Relaxed surfaces of SrNa3Li4Mg2Ag2Te8 (C2)

Miller indices refer to the conventional cell with roughly a = 15.9 Å, b = 9.1 Å, c = 7.8 Å, beta = 90.3°. A slab's termination, or an adsorbate's site, needn't be the most stable one. Unless it was free, the lattice is the bulk crystal's, which may come from another functional.

A (22-1) slab (6 Ag, 12 Li, 6 Mg, 9 Na, 3 Sr and 24 Te atoms), relaxed in r2SCAN with the first 20 atoms held:
60
Lattice="9.1438 0 0 -4.5314 17.3966 0 0 0 24.5295" pbc="T T F"
Mg 4.574 3.832 11.23
Ag 0.031 3.813 11.289
Li -2.28 12.517 11.255
Li 2.337 12.491 11.251
Te 2.341 2.295 11.966
Te 6.83 2.358 12.005
Te 0.035 11.107 11.981
Te 4.599 11.079 12
Na 2.344 8.728 12.207
Na 0.072 17.293 12.208
Na -2.277 8.817 12.294
Sr 4.599 17.386 12.287
Te 4.608 6.314 12.504
Te -0.017 6.416 12.539
Te 2.32 15.016 12.531
Te -2.247 15.015 12.572
Ag 2.254 4.869 13.274
Li 6.878 4.869 13.299
Mg 0.057 13.578 13.274
Li 4.583 13.605 13.279
Li 2.359 5.559 7.933
Li 6.809 5.559 7.972
Mg -0.02 14.267 8.272
Te -2.24 12.724 8.358
Te 2.319 12.858 8.424
Te 4.576 4.132 8.466
Te 0.024 4.245 8.46
Ag 4.673 14.32 8.562
Na 2.307 1.899 8.749
Na 6.875 1.986 8.83
Sr 4.577 10.446 8.827
Te 2.291 8.131 8.913
Na 0.02 10.359 8.875
Te 0.078 16.892 8.882
Te 4.568 17.02 8.935
Te 6.869 8.123 8.97
Mg 0.021 6.752 9.74
Li 4.568 6.721 9.751
Li 2.359 15.505 9.814
Ag -2.28 15.702 9.847
Li 2.194 1.901 14.744
Mg 4.649 10.662 14.743
Li 6.952 1.871 14.75
Ag -0.003 10.663 14.815
Te 4.577 0.59 15.484
Te 0.001 0.483 15.553
Na 4.618 6.79 15.602
Te 2.37 9.18 15.558
Sr 0.017 6.898 15.716
Te -2.293 9.216 15.664
Na 2.395 15.649 15.683
Na -2.274 15.77 15.724
Te 6.924 4.515 16.145
Ag 2.257 11.91 16.057
Te 4.694 13.173 16.068
Te -0.053 13.369 16.076
Te 2.244 4.518 16.169
Mg 4.589 3.16 16.271
Li -0.001 2.959 16.601
Li -2.187 11.744 16.694

A (11-1) slab (4 Ag, 8 Li, 4 Mg, 6 Na, 2 Sr and 16 Te atoms), relaxed in r2SCAN with the first 10 atoms held:
40
Lattice="9.1438 0 0 -4.543 11.0796 0 0 0 26.3758" pbc="T T F"
Te 4.608 5.909 12.644
Te -0.017 5.995 12.711
Ag 2.254 4.294 12.914
Li 6.878 4.285 12.938
Na 2.344 8.292 13.133
Na -2.277 8.349 13.243
Li 2.263 1.107 13.437
Li 6.88 1.084 13.425
Te 0.035 10.619 13.676
Te 4.599 10.586 13.685
Na 6.998 3.44 7.993
Li 2.44 6.754 8.047
Te 4.666 5.293 8.086
Te 0.12 5.388 8.134
Li -2.253 6.824 8.116
Te 2.346 8.853 9.83
Te -2.206 8.855 9.931
Li 4.64 7.241 10.172
Mg 0.079 7.276 10.189
Mg 4.546 4.047 10.537
Na 0.085 10.987 10.531
Sr -4.515 11.052 10.518
Ag 0.089 3.982 10.604
Te 2.355 2.3 10.845
Te 6.849 2.334 10.879
Te 6.859 3.048 15.528
Te 2.282 3.07 15.494
Na 4.588 5.325 15.688
Li 0.037 1.429 15.776
Mg 4.533 1.412 15.763
Sr 0.016 5.405 15.844
Mg 4.627 9.255 16.134
Ag -0.023 9.242 16.204
Te 2.359 7.581 16.379
Te -2.314 7.587 16.542
Ag 2.228 9.944 17.801
Te 0.083 0.058 18.243
Te 4.462 0.266 18.314
Li -2.193 9.624 18.346
Na 6.94 2.019 18.442

A (001) slab (4 Ag, 8 Li, 4 Mg, 6 Na, 2 Sr and 16 Te atoms), relaxed in r2SCAN:
40
Lattice="9.1612 0 0 -4.5806 7.9138 0 0 0 29.0485" pbc="T T F"
Li 2.366 1.279 7.767
Li 4.652 5.215 7.754
Mg 0.002 5.272 8.281
Ag 6.78 1.358 8.416
Te 0.077 2.587 8.552
Te 4.457 2.697 8.624
Te 2.372 6.53 8.567
Te -2.312 6.599 8.564
Na 6.715 3.971 10.572
Na 4.495 0.119 10.663
Sr -4.554 7.887 10.668
Na 2.36 3.924 10.778
Te 6.855 1.383 12.566
Te -0.034 5.295 12.609
Te 2.287 1.334 12.668
Te 4.61 5.262 12.683
Li 0.011 2.653 13.549
Mg 4.563 2.621 13.631
Li -2.284 6.635 13.556
Ag 2.292 6.648 13.591
Mg -0.018 5.333 15.418
Li 2.296 1.319 15.492
Ag 6.872 1.306 15.458
Li 4.591 5.3 15.5
Te 0.029 2.691 16.365
Te 4.547 2.659 16.44
Te -2.293 6.62 16.381
Te 2.274 6.571 16.482
Na -2.22 4.03 18.27
Sr 0.027 0.067 18.38
Na -0.086 7.835 18.385
Na 2.135 3.983 18.476
Te -0.124 5.257 20.425
Te 2.268 1.355 20.484
Te 6.952 1.424 20.482
Te 4.658 5.367 20.496
Ag 2.199 6.596 20.633
Mg 4.583 2.682 20.768
Li 0.071 2.738 21.295
Li -2.214 6.675 21.282
